Relaxed crystal structures

ScAlTiO5 (P4/nmm), relaxed in r2SCAN:
{"group": "P4/nmm", "origin": 2, "cell": {"a": 4.978, "c": 7.692}, "sites": [["Sc", "2c", 0.25, 0.25, 0.2899], ["Al", "2c", 0.25, 0.25, 0.7552], ["Ti", "2a", 0.75, 0.25, 0], ["O", "2c", 0.25, 0.25, 0.5336], ["O", "8j", 0.0061, 0.0061, 0.8446]]}

ScAlTiO5 (Cmc21), relaxed in r2SCAN:
{"group": "Cmc2_1", "cell": {"a": 3.693, "b": 9.73, "c": 10.047}, "sites": [["Sc", "4a", 0, 0.1972, 0.25], ["Ti", "4a", 0, 0.13, 0.5531], ["Al", "4a", 0, 0.1372, 0.936], ["O", "4a", 0, 0.7872, 0.251], ["O", "4a", 0, 0.0491, 0.106], ["O", "4a", 0, 0.0432, 0.3838], ["O", "4a", 0, 0.3109, 0.0575], ["O", "4a", 0, 0.3132, 0.4353]]}

ScAlTiO5 (Pbam), relaxed in r2SCAN:
{"group": "Pbam", "cell": {"a": 7.131, "b": 8.155, "c": 5.635}, "sites": [["Sc", "4g", 0.145, 0.1597, 0], ["Ti", "4f", 0, 0.5, 0.251], ["Al", "4h", 0.3903, 0.3549, 0.5], ["O", "4e", 0, 0, 0.2755], ["O", "4g", 0.1686, 0.433, 0], ["O", "4h", 0.1511, 0.4109, 0.5], ["O", "8i", 0.3712, 0.2067, 0.2471]]}

ScAlTiO5 (P-1), relaxed in r2SCAN:
{"group": "P-1", "cell": {"a": 7.55, "b": 8.395, "c": 6.039, "alpha": 91.92, "beta": 101.17, "gamma": 105.16}, "sites": [["Sc", "2i", 0.3501, 0.7012, 0.4577], ["Ti", "2i", 0.3031, 0.6994, 0.948], ["Sc", "2i", 0.1035, 0.3797, 0.6318], ["Ti", "2i", 0.1224, 0.9274, 0.1799], ["Al", "2i", 0.291, 0.058, 0.7207], ["Al", "2i", 0.287, 0.3325, 0.1738], ["O", "2i", 0.1087, 0.1413, 0.1215], ["O", "2i", 0.1327, 0.6922, 0.1721], ["O", "2i", 0.2683, 0.4647, 0.9554], ["O", "2i", 0.2753, 0.9254, 0.9418], ["O", "2i", 0.0949, 0.1395, 0.6831], ["O", "2i", 0.1309, 0.6384, 0.6444], ["O", "2i", 0.2878, 0.4423, 0.4253], ["O", "2i", 0.2911, 0.954, 0.4596], ["O", "2i", 0.4986, 0.2708, 0.2189], ["O", "2i", 0.4934, 0.2293, 0.7791]]}

ScAlTiO5 (Pnnm), relaxed in r2SCAN:
{"group": "Pnnm", "cell": {"a": 8.312, "b": 8.494, "c": 5.969}, "sites": [["Ti", "4e", 0, 0, 0.2422], ["Sc", "4g", 0.356, 0.1235, 0.5], ["Al", "4g", 0.2372, 0.2467, 0], ["O", "4g", 0.4218, 0.3724, 0.5], ["O", "4g", 0.4161, 0.368, 0], ["O", "4g", 0.0961, 0.3929, 0], ["O", "8h", 0.2066, 0.1246, 0.2353]]}

ScAlTiO5 (Pnnm), relaxed in r2SCAN:
{"group": "Pnnm", "cell": {"a": 8.178, "b": 8.404, "c": 6.1}, "sites": [["Sc", "4e", 0, 0, 0.2531], ["Ti", "4g", 0.3631, 0.1339, 0.5], ["Al", "4g", 0.2448, 0.2452, 0], ["O", "4g", 0.4268, 0.3486, 0.5], ["O", "4g", 0.4225, 0.3581, 0], ["O", "4g", 0.0977, 0.3992, 0], ["O", "8h", 0.2353, 0.1294, 0.2453]]}

ScAlTiO5 (C2/c), relaxed in r2SCAN:
{"group": "I2/a", "cell": {"a": 12.837, "b": 6.475, "c": 9.849, "beta": 109.58}, "sites": [["Sc", "8f", 0.1977, 0.9777, 0.2062], ["Ti", "8f", 0.0858, 0.1475, 0.4719], ["Al", "8f", 0.0663, 0.6483, 0.3659], ["O", "8f", 0.0447, 0.8402, 0.4811], ["O", "8f", 0.9384, 0.6029, 0.228], ["O", "8f", 0.1749, 0.7102, 0.3059], ["O", "8f", 0.1065, 0.4404, 0.4857], ["O", "8f", 0.2933, 0.1321, 0.3746]]}

ScAlTiO5 (Cc), relaxed in r2SCAN:
{"group": "Cc", "cell": {"a": 10.422, "b": 4.914, "c": 6.96, "beta": 112.03}, "sites": [["Al", "4a", 0, -0.0045, 0], ["Sc", "4a", 0.1385, 0.5092, 0.2428], ["Ti", "4a", 0.8648, 0.5041, 0.2639], ["O", "4a", 0.9941, 0.8163, 0.253], ["O", "4a", 0.0748, 0.3268, 0.4497], ["O", "4a", 0.9165, 0.327, 0.0454], ["O", "4a", 0.3277, 0.6698, 0.3551], ["O", "4a", 0.687, 0.6337, 0.148]]}

ScAlTiO5 (P-1), relaxed in r2SCAN:
{"group": "P-1", "cell": {"a": 5.705, "b": 5.808, "c": 6.922, "alpha": 109.75, "beta": 108.93, "gamma": 50.55}, "sites": [["Al", "1a", 0, 0, 0], ["Al", "1b", 0, 0, 0.5], ["Sc", "2i", 0.6268, 0.6522, 0.2468], ["Ti", "2i", 0.355, 0.3692, 0.2615], ["O", "2i", 0.1749, 0.8142, 0.2461], ["O", "2i", 0.7686, 0.4057, 0.4673], ["O", "2i", 0.5934, 0.2575, 0.06], ["O", "2i", 0.6499, 1.007, 0.36], ["O", "2i", 0.0537, 0.3172, 0.146]]}

ScAlTiO5 (P-1), relaxed in r2SCAN:
{"group": "P-1", "cell": {"a": 5.613, "b": 5.708, "c": 7.004, "alpha": 109.1, "beta": 108.32, "gamma": 52.47}, "sites": [["Ti", "1a", 0, 0, 0], ["Ti", "1b", 0, 0, 0.5], ["Sc", "2i", 0.649, 0.6387, 0.2371], ["Al", "2i", 0.3664, 0.3706, 0.2716], ["O", "2i", 0.1896, 0.7955, 0.2442], ["O", "2i", 0.7643, 0.4206, 0.4721], ["O", "2i", 0.5885, 0.2602, 0.068], ["O", "2i", 0.644, 0.0082, 0.3534], ["O", "2i", 0.0623, 0.318, 0.1483]]}

ScAlTiO5 (P21/c), relaxed in r2SCAN:
{"group": "P2_1/n", "cell": {"a": 4.96, "b": 6.91, "c": 9.642, "beta": 90.27}, "sites": [["Al", "2a", 0, 0, 0], ["Al", "2c", 0, 0.5, 0], ["Sc", "4e", 0.5091, 0.1507, 0.1368], ["Ti", "4e", 0.4944, 0.3565, 0.8675], ["O", "4e", 0.809, 0.2449, 0.983], ["O", "4e", 0.3334, 0.4119, 0.0718], ["O", "4e", 0.3244, 0.104, 0.9311], ["O", "4e", 0.1513, 0.4519, 0.827], ["O", "4e", 0.1095, 0.0972, 0.1874]]}

ScAlTiO5 (P21/c), relaxed in r2SCAN:
{"group": "P2_1/n", "cell": {"a": 10.457, "b": 4.888, "c": 6.966, "beta": 112.01}, "sites": [["Al", "2a", 0, 0, 0], ["Al", "2d", 0, 0, 0.5], ["Sc", "4e", 0.1403, 0.5057, 0.2461], ["Ti", "4e", 0.863, 0.52, 0.2554], ["O", "4e", 0.9903, 0.8188, 0.2483], ["O", "4e", 0.0787, 0.3243, 0.4648], ["O", "4e", 0.9164, 0.3354, 0.0596], ["O", "4e", 0.3305, 0.6342, 0.3487], ["O", "4e", 0.6867, 0.6717, 0.1427]]}

ScAlTiO5 (P21/c), relaxed in r2SCAN:
{"group": "P2_1/c", "cell": {"a": 5.204, "b": 10.055, "c": 7.369, "beta": 110.69}, "sites": [["Sc", "4e", 0.3941, 0.2501, 0.8487], ["Ti", "4e", 0.256, 0.5552, 0.8132], ["Al", "4e", 0.2781, 0.9387, 0.82], ["O", "4e", 0.5739, 0.2554, 0.6435], ["O", "4e", 0.1007, 0.1076, 0.7734], ["O", "4e", 0.0846, 0.3856, 0.7732], ["O", "4e", 0.6259, 0.0587, 0.9074], ["O", "4e", 0.6247, 0.4363, 0.9052]]}

ScAlTiO5 (Pbca), relaxed in r2SCAN:
{"group": "Pbca", "cell": {"a": 7.374, "b": 9.731, "c": 10.053}, "sites": [["Sc", "8c", 0.1248, 0.447, 0.2502], ["Ti", "8c", 0.1262, 0.3781, 0.5552], ["Al", "8c", 0.1243, 0.3892, 0.9389], ["O", "8c", 0.125, 0.0368, 0.2557], ["O", "8c", 0.1303, 0.3001, 0.1078], ["O", "8c", 0.1207, 0.2923, 0.3857], ["O", "8c", 0.1243, 0.5621, 0.0579], ["O", "8c", 0.1257, 0.5631, 0.4358]]}

ScAlTiO5 (Pnma), relaxed in r2SCAN:
{"group": "Pnma", "cell": {"a": 10.161, "b": 3.696, "c": 9.725}, "sites": [["Sc", "4c", 0.1081, 0.25, 0.078], ["Ti", "4c", 0.416, 0.25, 0.0996], ["Al", "4c", 0.2165, 0.25, 0.3889], ["O", "4c", 0.0534, 0.25, 0.2811], ["O", "4c", 0.0865, 0.25, 0.5403], ["O", "4c", 0.2787, 0.25, 0.9348], ["O", "4c", 0.2806, 0.25, 0.2149], ["O", "4c", 0.3969, 0.25, 0.4887]]}
